Relaxed structures: amorphous Ni63Al29Ta8

A learned potential made each cell by melting and quenching, and DFT then relaxed it at 0 K.

A cell of the glass, with its volume free (Al28Ni61Ta8), relaxed in r2SCAN:
97
Lattice="10.5436 0 0 0 10.5436 0 0 0 10.5436" pbc="T T T"
Al 5.569 7.516 0.177
Al 1.615 8.012 0.167
Ni 10.067 4.15 0.454
Ni 4.826 1.145 0.581
Ni 3.823 5.116 0.726
Ni 7.32 5.802 0.748
Al 8.101 8.47 0.722
Al 2.421 1.02 1.248
Ta 6.081 3.337 1.19
Ni 1.723 3.656 1.326
Ni 8.428 2.392 1.412
Ni 3.616 7.391 1.418
Ni 1.355 6.065 1.516
Al 10.443 10.123 1.482
Ni 0.173 1.897 1.684
Ni 10.306 7.86 1.737
Ta 7.008 0.378 1.807
Ni 3.945 9.826 2.065
Ni 3.784 2.996 2.225
Ni 6.082 8.606 2.199
Al 5.744 5.964 2.515
Ni 7.912 4.367 2.741
Al 10.362 4.467 2.738
Al 8.503 6.639 2.714
Al 2.098 8.209 2.96
Ni 5.15 1.357 3.121
Ta 3.02 5.221 3.148
Ni 8.44 9.031 3.051
Ni 1.542 10.539 3.295
Ni 9.351 0.689 3.388
Al 1.516 2.471 3.576
Ni 4.37 7.637 3.605
Al 7.443 2.242 3.744
Ni 0.298 6.614 3.75
Ni 5.669 3.898 3.797
Al 10.496 8.915 4.217
Ni 6.891 10.426 4.228
Al 6.631 8.036 4.43
Al 4.301 9.969 4.42
Ni 9.753 2.95 4.505
Al 3.79 2.973 4.725
Ni 1.216 4.695 4.742
Ni 7.345 5.634 4.685
Ni 2.6 6.827 4.967
Al 5.066 5.909 5.172
Ni 2.772 0.954 5.325
Al 8.948 7.15 5.382
Ta 0.192 0.737 5.467
Ni 2.026 9.197 5.543
Ni 5.615 1.635 5.573
Ni 7.668 3.508 5.707
Ni 8.262 1.189 5.791
Ni 8.571 9.424 5.862
Ni 9.633 5.02 5.986
Ni 4.638 8.158 5.964
Ni 1.471 2.817 6.118
Ni 3.294 4.759 6.127
Ni 0.645 7.003 6.144
Al 6.089 10.031 6.49
Ni 5.472 3.882 6.623
Ni 6.95 7.558 6.726
Al 9.734 2.858 7.006
Ni 3.691 10.153 7.148
Al 1.302 4.975 7.234
Al 0.144 9.049 7.246
Al 2.876 7.441 7.293
Ta 3.639 2.236 7.401
Ni 1.481 0.692 7.523
Ta 7.527 5.152 7.514
Ni 5.097 6.213 7.545
Al 7.132 2.069 7.658
Ni 9.217 7.137 7.784
Ni 9.581 0.595 7.965
Ni 5.272 8.541 8.334
Ta 7.904 9.373 8.4
Ni 3.506 4.623 8.491
Ni 9.945 4.719 8.535
Ni 5.426 0.567 8.562
Ni 0.893 6.972 8.608
Ni 1.389 2.892 8.742
Ni 2.046 9.231 8.723
Ni 5.471 3.019 9.051
Ni 7.229 7.049 9.164
Ni 3.021 0.869 9.354
Ni 3.483 6.971 9.536
Al 5.573 5.237 9.627
Al 9.564 2.306 9.696
Ni 7.807 3.988 9.749
Ni 10.134 8.871 9.689
Ni 0.722 0.615 9.916
Al 1.635 5.095 9.919
Ni 7.039 1.611 10.065
Al 3.927 9.435 10.186
Al 3.431 2.999 10.267
Ta 9.578 6.409 10.265
Ni 6.322 9.749 10.338
Ni 8.795 0.169 10.423

A cell of the glass, with its volume free (Al30Ni65Ta8), relaxed in r2SCAN:
103
Lattice="10.7392 0 0 0 10.7392 0 0 0 10.7392" pbc="T T T"
Ni 7.289 5.404 0.144
Ni 2.559 4.112 0.272
Ni 7.429 7.96 0.251
Ta 6.877 10.526 0.442
Al 0.07 2.178 0.662
Ni 5.408 1.769 0.758
Al 4.992 4.297 0.794
Ni 5.029 8.696 0.825
Ni 0.321 4.652 0.863
Ni 3.636 6.497 0.897
Ta 2.928 1.678 1.04
Ni 10.01 7.699 1.127
Ni 2.777 9.822 1.125
Al 0.361 9.925 1.051
Al 7.677 2.532 1.617
Ni 9.231 0.631 1.67
Al 5.955 6.686 1.661
Al 9.039 4.878 1.857
Ni 1.616 7.873 1.989
Al 8.497 9.235 2.222
Al 4.7 10.682 2.215
Al 2.046 5.436 2.365
Ni 1.617 3.063 2.477
Ni 6.742 4.602 2.562
Ni 8.118 6.891 2.557
Ni 6.91 0.63 2.84
Ni 0.76 0.79 2.764
Ni 4.944 2.72 2.876
Ni 9.839 2.751 2.873
Ni 4.349 5.243 2.945
Ni 6.277 8.866 2.99
Ta 3.957 7.744 3.214
Al 10.44 6.83 3.281
Ni 10.47 9.235 3.528
Al 2.118 9.717 3.576
Ni 3.06 1.297 3.697
Ni 0.189 4.588 3.708
Ni 7.39 2.839 4.07
Ni 6.229 6.579 4.093
Ta 9.186 0.792 4.219
Ni 1.826 6.766 4.321
Ni 4.46 9.989 4.36
Ni 2.623 4.327 4.542
Al 8.344 5.223 4.508
Al 8.125 8.093 4.63
Al 5.475 1.392 4.769
Al 1.024 2.284 4.769
Al 5.32 4.203 4.819
Ni 7.011 10.177 4.943
Ni 4.131 6.33 5.285
Ni 0.751 10.666 5.256
Ni 9.372 3.201 5.45
Ni 10.546 5.7 5.638
Al 0.305 8.069 5.733
Ni 3.549 2.581 5.821
Ni 2.748 8.509 5.787
Al 5.194 8.508 5.885
Al 3.124 0.186 6.039
Ni 9.307 9.693 6.007
Ni 7.554 1.497 6.111
Ni 7.16 4.068 6.362
Al 6.405 6.326 6.522
Ni 0.695 3.672 6.642
Ta 2.124 5.691 6.584
Ni 8.775 6.988 6.617
Ni 9.946 1.157 6.66
Ni 5.648 0.037 6.922
Ni 7.274 8.831 6.985
Ni 4.554 4.651 7.13
Ni 1.477 1.313 7.296
Al 5.564 2.503 7.3
Ni 0.809 9.722 7.439
Al 9.238 4.82 7.511
Ni 4.341 7.099 7.744
Al 2.697 3.318 7.917
Ni 0.086 6.719 7.921
Ni 3.741 9.533 7.897
Al 8.133 0.212 8.122
Al 2.092 7.893 8.125
Ni 3.784 1.151 8.222
Ni 7.984 2.748 8.164
Al 9.432 8.665 8.272
Ta 10.382 2.544 8.61
Al 6.398 4.773 8.707
Ni 7.486 6.958 8.698
Ta 5.849 8.904 8.952
Ni 6.151 1.076 9.144
Ni 0.868 4.676 9.122
Ni 10.573 0.238 9.274
Al 3.53 5.453 9.264
Al 2.123 10.424 9.478
Ni 4.451 3.052 9.577
Ni 1.847 2.091 9.676
Ni 0.524 8.535 9.821
Ta 9.466 6.337 10.028
Ni 5.436 6.701 10.004
Ni 3.332 8.256 10.027
Ni 8.602 1.435 10.199
Ni 6.818 3.112 10.24
Ni 4.388 10.65 10.247
Ni 9.122 3.877 10.256
Ni 9.048 9.649 10.461
Al 1.465 6.581 10.643

A cell of the glass, with its volume free (Al28Ni61Ta8), relaxed in r2SCAN:
97
Lattice="10.5365 0 0 0 10.5365 0 0 0 10.5365" pbc="T T T"
Ni 7.679 0.607 0.149
Ni 5.224 5.413 0.344
Ni 1.271 6.334 0.322
Ta 10.308 4.283 0.412
Ni 9.336 6.863 0.532
Al 7.258 8.733 0.474
Ta 6.173 2.56 0.919
Al 3.513 1.283 1.111
Ni 2.179 4.427 1.227
Ni 5.08 7.802 1.23
Ni 0.685 8.353 1.465
Ni 5.377 10.418 1.642
Ni 2.967 9.36 1.658
Al 9.333 10.135 1.774
Al 8.73 2.646 1.869
Ni 7.178 6.678 1.867
Al 3.082 6.812 1.94
Al 0.851 1.477 2.047
Al 4.319 4.167 2.125
Ni 6.663 4.405 2.42
Ni 8.92 5.166 2.435
Ni 7.381 0.787 2.546
Ni 9.137 7.838 2.72
Ni 0.306 3.613 2.788
Al 0.633 6.113 2.782
Ni 6.863 8.839 2.804
Ni 2.593 2.768 2.867
Ni 4.84 1.945 3.114
Ni 0.688 10.053 3.297
Al 5.397 6.313 3.44
Ni 4.578 8.619 3.375
Ni 2.048 8.14 3.599
Ni 2.855 5.216 3.671
Ni 9.499 1.486 3.775
Ta 3.201 0.082 3.86
Al 6.918 2.537 4.032
Ni 5.867 10.509 4.111
Ni 8.467 9.918 4.268
Ni 1.249 1.671 4.529
Ni 5.05 4.117 4.467
Ni 7.382 5.055 4.631
Al 9.306 3.697 4.656
Ni 9.663 6.009 4.664
Ni 10.354 8.349 4.713
Ta 7.665 7.606 4.835
Ni 1.242 4.03 4.915
Ni 3.732 7.189 5.014
Al 3.327 2.62 5.096
Ni 1.436 6.501 5.288
Ta 10.394 0.07 5.722
Ni 4.566 9.332 5.741
Ni 5.303 1.571 5.804
Ni 8.098 1.901 5.94
Ni 5.713 6.138 5.934
Al 2.109 8.763 6.034
Ta 3.307 5.107 6.247
Al 6.958 10.315 6.215
Ni 2.781 0.602 6.449
Ni 10.357 2.424 6.393
Al 6.194 3.809 6.518
Ni 8.41 6.033 6.735
Al 0.316 4.858 6.856
Al 10.382 7.38 6.852
Ni 8.767 9.047 6.939
Ni 2.031 3.096 7.068
Ni 6.569 8.041 7.076
Al 4.32 7.535 7.453
Al 4.818 10.438 7.733
Al 8.417 3.819 7.818
Ni 2.001 6.732 7.844
Ni 6.687 1.725 7.905
Al 4.215 2.621 7.893
Ni 0.444 9.57 7.91
Al 1.154 1.241 8.192
Ni 6.637 5.687 8.173
Ta 8.939 0.89 8.291
Ni 4.281 5.251 8.516
Ni 2.738 9.158 8.463
Ni 10.492 3.182 8.716
Al 8.235 7.468 8.806
Ni 7.006 9.766 8.765
Ni 9.976 5.702 8.872
Ni 3.197 0.908 9.227
Ni 6.055 3.683 9.161
Al 2.005 4.576 9.163
Al 0.446 7.812 9.433
Ni 5.792 7.439 9.491
Ni 5.455 1.103 9.774
Al 3.368 7.065 9.904
Ni 9.375 9.459 9.92
Ni 8.244 2.88 9.98
Ni 3.947 3.258 10.248
Al 4.497 9.483 10.168
Ni 10.039 1.366 10.525
Ni 1.653 2.383 10.454
Al 7.597 5.2 10.507
Ta 1.381 10.186 10.483

A cell of the glass, with its volume free (Al30Ni65Ta8), relaxed in r2SCAN:
103
Lattice="10.7426 0 0 0 10.7426 0 0 0 10.7426" pbc="T T T"
Al 5.957 7.055 0.004
Ni 8.18 6.22 0.206
Ni 1.807 6.862 0.231
Ni 3.079 0.002 0.274
Al 9.665 9.753 0.261
Ta 6.843 2.335 0.471
Ni 3.757 8.001 0.614
Ni 7.474 8.86 0.672
Ni 1.58 1.878 0.831
Ni 10.22 7.487 1.076
Ni 0.301 3.872 1.18
Al 3.979 1.881 1.327
Ni 5.818 0.308 1.498
Ni 8.228 0.463 1.565
Al 3.86 5.793 1.572
Ta 1.42 9.167 1.635
Ni 5.199 3.886 1.705
Ni 10.686 0.545 1.934
Ni 9.069 2.656 1.952
Al 7.347 4.606 2.007
Ni 2.518 3.704 2.097
Ni 9.507 5.342 2.17
Ni 5.535 8.074 2.22
Al 1.213 6.004 2.261
Ni 3.817 9.825 2.324
Al 7.828 7.247 2.407
Ni 9.313 9.243 2.504
Ni 3.184 7.651 2.914
Ni 2.345 0.927 2.992
Al 7.013 9.738 3.097
Ni 6.899 1.887 3.171
Al 0.513 2.572 3.222
Ni 5.375 6.009 3.476
Al 4.19 3.359 3.716
Al 10.114 7.24 3.703
Al 4.895 0.619 3.762
Ni 2.773 5.284 3.936
Ta 9.098 0.724 4.048
Ni 0.322 9.693 4.008
Al 8.799 3.57 4.086
Ni 0.318 4.832 4.068
Ni 6.422 4.056 4.191
Ni 8.137 5.823 4.309
Ni 4.813 9.027 4.375
Ni 1.519 7.492 4.596
Ni 6.765 7.788 4.659
Ni 8.827 8.929 4.83
Ta 2.56 9.939 4.886
Ni 0.991 1.144 5.047
Al 3.847 6.931 5.139
Ni 3.523 1.78 5.257
Ni 6.848 10.614 5.277
Al 1.876 3.447 5.517
Ta 6.055 2.267 5.768
Ni 10.194 2.867 5.87
Ni 4.204 4.23 5.912
Al 9.838 5.398 5.937
Al 6.27 5.744 5.932
Ni 4.607 10.635 6.223
Ni 10.151 10.605 6.206
Ni 7.867 3.879 6.337
Ni 1.706 5.78 6.256
Ta 0.067 8.262 6.45
Ni 8.318 1.403 6.726
Ni 8.235 7.07 6.662
Al 5.509 8.384 6.717
Ni 2.906 8.358 6.89
Ni 2.381 1.005 7.047
Al 8.115 9.495 6.953
Ni 4.163 6.194 7.314
Ni 4.456 2.043 7.695
Al 6.362 0.477 7.846
Al 0.206 1.426 7.816
Al 0.567 4.232 7.799
Ni 1.207 9.875 7.857
Ni 10.271 6.401 7.994
Ni 2.907 4.128 8.085
Al 5.411 4.293 8.086
Ni 9.3 3.061 8.216
Ni 6.318 6.612 8.35
Al 3.728 10.281 8.379
Al 8.126 5.096 8.492
Ta 2.003 6.635 8.557
Ni 6.994 2.637 8.69
Ni 9.56 10.277 8.66
Ni 6.52 9.044 8.782
Ni 4.356 7.966 8.945
Ta 8.565 7.841 9.213
Al 2.596 1.837 9.348
Ni 0.186 8.296 9.5
Ni 0.471 2.956 9.728
Ni 2.363 8.945 9.722
Ni 5.102 1.076 9.845
Ni 4.103 5.737 9.857
Ni 7.516 0.161 9.971
Ni 0.802 0.127 10.078
Ni 4.436 3.335 10.09
Ni 6.418 4.702 10.3
Al 10.509 5.634 10.312
Al 9.484 1.576 10.395
Al 2.256 4.356 10.513
Ni 8.792 3.902 10.582
Al 5.216 9.587 10.65

A cell of the glass, with its volume free (Al28Ni61Ta8), relaxed in r2SCAN:
97
Lattice="10.5329 0 0 0 10.5329 0 0 0 10.5329" pbc="T T T"
Al 3.734 7.094 0.085
Ni 1.752 8.67 0.155
Al 8.22 3.024 0.323
Ni 7.906 9.275 0.369
Al 6.328 5.385 0.543
Ni 6.072 7.735 0.691
Ni 4.17 9.261 0.909
Al 4.659 1.108 0.971
Ni 0.066 3.956 1.11
Ni 8.463 7.03 1.078
Ni 2.302 0.348 1.315
Ni 2.27 2.978 1.405
Ta 10.292 9.607 1.443
Ni 0.29 7.007 1.515
Al 2.159 5.387 1.703
Ni 8.33 4.782 1.822
Ta 7.566 0.603 2.003
Ta 4.533 3.745 2.035
Ni 0.272 1.537 2.086
Ni 4.579 6.269 2.137
Ni 6.818 2.93 2.397
Al 2.338 8.123 2.384
Al 5.698 8.664 2.827
Ni 8.242 8.694 2.752
Ni 7.083 6.552 2.933
Al 9.328 2.951 3.128
Ni 3.628 9.876 3.238
Ni 5.354 0.994 3.27
Al 2.969 1.774 3.341
Ni 1.213 3.704 3.386
Al 9.578 6.094 3.37
Ni 1.317 10.345 3.457
Ni 0.071 8.345 3.656
Ni 9.333 0.269 3.763
Ni 1.456 6.347 3.834
Ni 3.369 4.879 3.898
Ni 7.778 4.2 4.198
Ni 3.949 7.271 4.274
Ni 5.078 3.153 4.409
Al 5.705 5.405 4.35
Ni 7.019 10.022 4.389
Al 7.111 1.808 4.763
Ta 0.651 1.82 4.935
Ni 6.29 7.626 5.052
Ni 10.376 4.582 5.155
Al 4.889 9.66 5.21
Ta 2.162 8.543 5.271
Ta 8.717 8.472 5.252
Ni 2.827 0.483 5.379
Ni 2.764 3.099 5.436
Ni 8.256 6.081 5.383
Ni 0.234 10.012 5.569
Ni 9.025 2.569 5.812
Ni 0.131 6.953 5.847
Al 2.062 5.38 6.001
Ni 8.483 0.248 6.286
Ni 6.673 3.708 6.346
Ni 4.461 5.048 6.33
Al 4.749 1.979 6.404
Al 4.482 7.533 6.791
Al 6.678 6.024 7.049
Ni 6.298 0.141 7.085
Ni 0.732 3.16 7.065
Al 8.957 4.455 7.103
Ni 7.057 8.411 7.221
Ni 4.017 10.134 7.329
Ni 9.854 8.95 7.439
Ni 1.651 9.827 7.44
Al 2.391 1.52 7.547
Al 10.197 1.074 7.65
Ni 9.009 6.744 7.686
Ni 3.061 3.685 7.796
Ni 0.495 5.375 7.88
Ta 7.449 2.106 8.128
Al 1.12 7.61 8.056
Ni 3.005 5.981 8.209
Al 5.249 4.03 8.424
Ni 4.955 1.436 8.67
Ni 3.313 8.3 8.704
Al 8.217 9.948 8.672
Ni 5.329 6.538 8.908
Ni 7.488 4.709 8.998
Ni 9.762 3.218 9.081
Al 5.536 9.213 9.192
Al 7.567 7.296 9.395
Ni 0.34 10.026 9.394
Al 1.589 4.171 9.597
Al 3.002 10.451 9.57
Ni 9.927 7.907 9.837
Ni 3.278 2.37 9.898
Ni 6.641 0.655 10.142
Al 9.629 5.511 10.057
Ni 1.479 6.404 10.071
Ta 0.862 1.682 10.225
Ni 9.071 0.904 10.359
Ni 3.857 4.762 10.355
Ni 5.836 3.003 10.469

A cell of the glass, with its volume free (Al30Ni65Ta8), relaxed in r2SCAN:
103
Lattice="10.7469 0 0 0 10.7469 0 0 0 10.7469" pbc="T T T"
Ni 9.202 3.781 0.032
Ni 4.173 1.278 0.071
Ni 10.147 1.465 0.142
Ni 10.159 7.91 0.082
Ni 5.792 3.075 0.158
Al 8.685 10.279 0.225
Ni 6.42 0.648 0.326
Al 1.834 1.16 0.296
Al 1.733 7.646 0.262
Ni 0.503 9.972 0.468
Al 4.596 5.18 0.552
Ta 5.767 9.04 0.774
Ni 3.241 9.635 0.818
Ni 3.143 3.248 1.195
Al 7.364 4.933 1.152
Ta 8.236 7.625 1.388
Al 7.857 2.333 1.501
Ni 1.717 5.432 1.749
Ta 0.168 3.227 1.782
Ni 9.602 5.529 1.772
Ni 5.824 6.618 1.98
Al 3.585 7.364 2.055
Ni 0.45 0.82 2.332
Ni 3.034 0.836 2.313
Ni 0.321 7.356 2.287
Ni 7.401 10.244 2.318
Ta 5.408 1.123 2.508
Ni 9.802 9.408 2.459
Ni 5.91 3.779 2.579
Ta 1.631 9.392 2.782
Ni 3.895 5.029 2.854
Ni 4.412 9.448 3.076
Al 9.119 0.91 3.342
Ni 1.931 3.61 3.387
Ni 8.643 3.965 3.394
Al 6.541 8.347 3.494
Ni 3.965 2.671 3.743
Ni 8.911 7.152 3.692
Ni 7.169 2.059 3.873
Al 6.948 5.736 3.918
Ni 2.14 7.018 3.886
Ta 0.133 5.338 3.965
Ni 10.633 2.501 4.238
Ni 4.775 6.854 4.221
Al 1.967 1.315 4.377
Al 8.721 9.357 4.623
Ni 6.54 10.505 4.611
Ni 0.159 10.552 4.594
Ni 4.198 0.455 4.798
Ni 0.122 8.11 4.771
Ni 5.213 4.222 4.897
Al 2.969 5.089 5.022
Ni 2.541 9.283 4.997
Al 7.367 3.8 5.64
Ni 8.831 5.703 5.593
Al 4.895 8.909 5.559
Ni 8.72 1.201 5.683
Ni 1.463 3.499 5.817
Ni 7.129 7.765 5.79
Ni 3.144 7.194 6.038
Ni 6.227 1.752 6.084
Al 9.875 3.694 6.164
Ta 3.868 2.405 6.308
Ni 0.811 6.158 6.267
Al 5.311 6.046 6.448
Ni 2.302 0.269 6.569
Al 0.178 1.289 6.576
Ni 9.902 9.804 6.645
Al 7.419 10.215 6.818
Al 1.218 8.594 6.903
Al 9.343 7.465 7.088
Ni 5.025 0.034 7.179
Ni 3.273 4.678 7.306
Ni 5.647 3.808 7.451
Ni 8.053 2.732 7.575
Ni 3.539 9.051 7.558
Ni 1.893 2.499 7.931
Ni 7.278 6.24 7.867
Al 1.088 4.707 8.13
Ni 9.477 5.081 8.052
Ni 9.046 0.532 8.326
Al 2.832 6.925 8.317
Ta 5.808 8.194 8.291
Al 3.136 0.674 8.689
Al 5.862 1.684 8.714
Ni 0.404 7.004 8.75
Al 10.108 2.708 8.818
Ni 0.742 0.626 8.911
Ni 4.913 5.626 8.896
Al 10.323 9.322 8.959
Ni 6.964 10.29 9.082
Al 7.21 4.282 9.255
Ni 2.024 9.222 9.304
Al 3.711 3.369 9.409
Ni 8.117 8.262 9.444
Ni 4.61 9.963 9.57
Ni 7.942 1.934 9.878
Ni 2.539 5.431 10.066
Ni 8.675 6.064 10.1
Ni 1.255 3.346 10.224
Ni 4.076 7.587 10.293
Ni 6.418 6.751 10.363
Al 0.178 5.477 10.582
